Relaxed surfaces of Hf9Sc3AsTe23 (P31m)

Miller indices refer to the conventional cell with roughly a = 13.8 Å, c = 6.9 Å. A slab's termination, or an adsorbate's site, needn't be the most stable one. Unless it was free, the lattice is the bulk crystal's, which may come from another functional.

A (0001) slab with CO2H added as an adsorbate (As2CHHf18O2Sc6Te46), relaxed in r2SCAN with the first 48 atoms held:
76
Lattice="13.819 0 0 -6.9095 11.9676 0 0 0 25.3594" pbc="T T F"
Te 11.51 0 6.237
Te 1.155 2 6.237
Te -5.755 9.968 6.237
Te 4.569 0 6.283
Te 8.038 2.018 6.269
Te -2.285 3.957 6.283
Te 4.638 3.998 6.269
Te 1.143 6.016 6.269
Te 8.053 5.952 6.269
Te -2.272 7.97 6.269
Te 4.625 8.011 6.283
Te 1.128 9.95 6.269
Hf 2.187 0 8.049
Sc 9.211 0 8.012
Hf -1.094 1.894 8.049
Hf 5.735 1.991 8.022
Sc 2.304 3.991 8.012
Hf 9.228 3.971 8.022
Hf -1.143 5.962 8.022
Hf 5.766 6.006 8.022
Sc -4.605 7.977 8.012
Hf 2.318 7.996 8.022
Hf -1.175 9.977 8.022
Hf 5.816 10.074 8.049
As 0 0 9.519
Te 6.879 0 9.767
Te 3.445 1.974 9.768
Te 10.387 1.997 9.768
Te -0.013 3.97 9.768
Te 6.91 3.989 9.77
Te -3.44 5.958 9.767
Te 3.47 6.01 9.767
Te 0 7.978 9.77
Te 6.896 7.997 9.768
Te -3.464 9.994 9.768
Te 3.478 9.971 9.768
Te 4.568 0 13.139
Te 11.52 0 13.09
Te 1.15 1.991 13.09
Te 8.042 2.013 13.13
Te -2.284 3.956 13.139
Te 4.632 3.997 13.13
Te 1.145 6.01 13.13
Te 8.055 5.958 13.13
Te -2.278 7.971 13.13
Te 4.626 8.012 13.139
Te -5.76 9.977 13.09
Te 1.132 9.955 13.13
Hf 12.671 1.978 14.849
Hf 5.746 1.996 14.887
Sc 2.314 3.991 14.87
Hf 9.217 3.979 14.887
Hf -1.153 5.983 14.879
Hf 5.768 6 14.889
Hf 2.309 7.991 14.888
Sc 9.21 7.978 14.879
Hf -1.168 9.975 14.89
Hf 5.767 9.975 14.861
Hf -4.621 11.965 14.859
Sc 2.299 11.965 14.876
As 6.905 11.963 16.29
Te 6.88 0 16.628
Te 3.439 1.963 16.628
Te 10.402 1.995 16.627
Te -0.014 3.966 16.623
Te 6.91 3.991 16.637
Te -3.44 5.959 16.627
Te 3.47 6.009 16.626
Te -0.002 7.977 16.636
Te 6.886 8.017 16.632
Te -3.476 10.01 16.63
Te 3.492 9.969 16.628
H -0.215 1.784 18.297
C -6.795 11.873 18.308
O -0.059 1.066 18.935
O 7.244 10.847 18.869

A (0001) slab with CO2H added as an adsorbate (As2CHHf18O2Sc6Te46), relaxed in r2SCAN with the first 48 atoms held:
76
Lattice="13.819 0 0 -6.9095 11.9676 0 0 0 25.3594" pbc="T T F"
Te 11.51 0 6.237
Te 1.155 2 6.237
Te -5.755 9.968 6.237
Te 4.569 0 6.283
Te 8.038 2.018 6.269
Te -2.285 3.957 6.283
Te 4.638 3.998 6.269
Te 1.143 6.016 6.269
Te 8.053 5.952 6.269
Te -2.272 7.97 6.269
Te 4.625 8.011 6.283
Te 1.128 9.95 6.269
Hf 2.187 0 8.049
Sc 9.211 0 8.012
Hf -1.094 1.894 8.049
Hf 5.735 1.991 8.022
Sc 2.304 3.991 8.012
Hf 9.228 3.971 8.022
Hf -1.143 5.962 8.022
Hf 5.766 6.006 8.022
Sc -4.605 7.977 8.012
Hf 2.318 7.996 8.022
Hf -1.175 9.977 8.022
Hf 5.816 10.074 8.049
As 0 0 9.519
Te 6.879 0 9.767
Te 3.445 1.974 9.768
Te 10.387 1.997 9.768
Te -0.013 3.97 9.768
Te 6.91 3.989 9.77
Te -3.44 5.958 9.767
Te 3.47 6.01 9.767
Te 0 7.978 9.77
Te 6.896 7.997 9.768
Te -3.464 9.994 9.768
Te 3.478 9.971 9.768
Te 4.568 0 13.139
Te 11.52 0 13.09
Te 1.15 1.991 13.09
Te 8.042 2.013 13.13
Te -2.284 3.956 13.139
Te 4.632 3.997 13.13
Te 1.145 6.01 13.13
Te 8.055 5.958 13.13
Te -2.278 7.971 13.13
Te 4.626 8.012 13.139
Te -5.76 9.977 13.09
Te 1.132 9.955 13.13
Hf 5.752 9.961 14.833
Hf 2.324 0.004 14.854
Sc 9.209 -0.001 14.876
Hf -1.16 2.014 14.854
Hf 5.749 2 14.888
Sc 2.306 3.996 14.878
Hf 9.216 3.979 14.889
Hf -1.142 5.978 14.888
Hf 5.766 5.993 14.89
Hf 2.307 7.99 14.89
Sc 9.213 7.974 14.876
Hf -1.163 9.971 14.889
As 6.904 11.958 16.25
Te 6.881 -0.001 16.627
Te 3.444 1.968 16.619
Te 10.412 1.992 16.633
Te -0.017 3.964 16.619
Te 6.913 3.991 16.642
Te -3.441 5.959 16.627
Te 3.47 6.012 16.628
Te 0 7.982 16.642
Te 6.887 8.023 16.625
Te -3.482 10.013 16.632
Te 3.505 9.976 16.624
O 6.695 11.589 18.065
O 0.862 1.494 18.747
C 0.275 0.469 18.965
H 0.058 0.084 19.974

A (0001) slab with CO2H added as an adsorbate (As2CHHf18O2Sc6Te46), relaxed in r2SCAN with the first 48 atoms held:
76
Lattice="13.819 0 0 -6.9095 11.9676 0 0 0 25.3594" pbc="T T F"
Te 11.51 0 6.237
Te 1.155 2 6.237
Te -5.755 9.968 6.237
Te 4.569 0 6.283
Te 8.038 2.018 6.269
Te -2.285 3.957 6.283
Te 4.638 3.998 6.269
Te 1.143 6.016 6.269
Te 8.053 5.952 6.269
Te -2.272 7.97 6.269
Te 4.625 8.011 6.283
Te 1.128 9.95 6.269
Hf 2.187 0 8.049
Sc 9.211 0 8.012
Hf -1.094 1.894 8.049
Hf 5.735 1.991 8.022
Sc 2.304 3.991 8.012
Hf 9.228 3.971 8.022
Hf -1.143 5.962 8.022
Hf 5.766 6.006 8.022
Sc -4.605 7.977 8.012
Hf 2.318 7.996 8.022
Hf -1.175 9.977 8.022
Hf 5.816 10.074 8.049
As 0 0 9.519
Te 6.879 0 9.767
Te 3.445 1.974 9.768
Te 10.387 1.997 9.768
Te -0.013 3.97 9.768
Te 6.91 3.989 9.77
Te -3.44 5.958 9.767
Te 3.47 6.01 9.767
Te 0 7.978 9.77
Te 6.896 7.997 9.768
Te -3.464 9.994 9.768
Te 3.478 9.971 9.768
Te 4.568 0 13.139
Te 11.52 0 13.09
Te 1.15 1.991 13.09
Te 8.042 2.013 13.13
Te -2.284 3.956 13.139
Te 4.632 3.997 13.13
Te 1.145 6.01 13.13
Te 8.055 5.958 13.13
Te -2.278 7.971 13.13
Te 4.626 8.012 13.139
Te -5.76 9.977 13.09
Te 1.132 9.955 13.13
Hf 12.72 1.826 14.715
Hf 9.213 4.051 14.81
Hf -1.124 6.02 14.838
Sc 2.243 11.895 14.839
Hf 2.322 0.024 14.854
Hf 5.742 2.015 14.866
Hf 5.756 5.978 14.864
Sc -4.601 7.991 14.879
Hf 2.309 7.983 14.881
Hf 5.756 9.92 14.852
Hf -1.17 9.974 14.878
Sc 2.214 4.059 15.007
O 0.123 4.525 15.882
As 6.954 11.779 16.327
Te 6.863 0.008 16.621
Te 3.436 1.978 16.612
Te 6.942 3.985 16.633
Te -3.378 5.922 16.619
Te 3.528 6.053 16.629
Te -0.002 7.998 16.642
Te 6.912 7.974 16.614
Te -3.466 10.008 16.62
Te 3.484 9.967 16.618
Te 10.032 1.928 16.777
C 0.214 4.542 17.224
Te 12.711 1.666 17.643
H -0.686 4.913 17.732
O 1.215 4.192 17.794
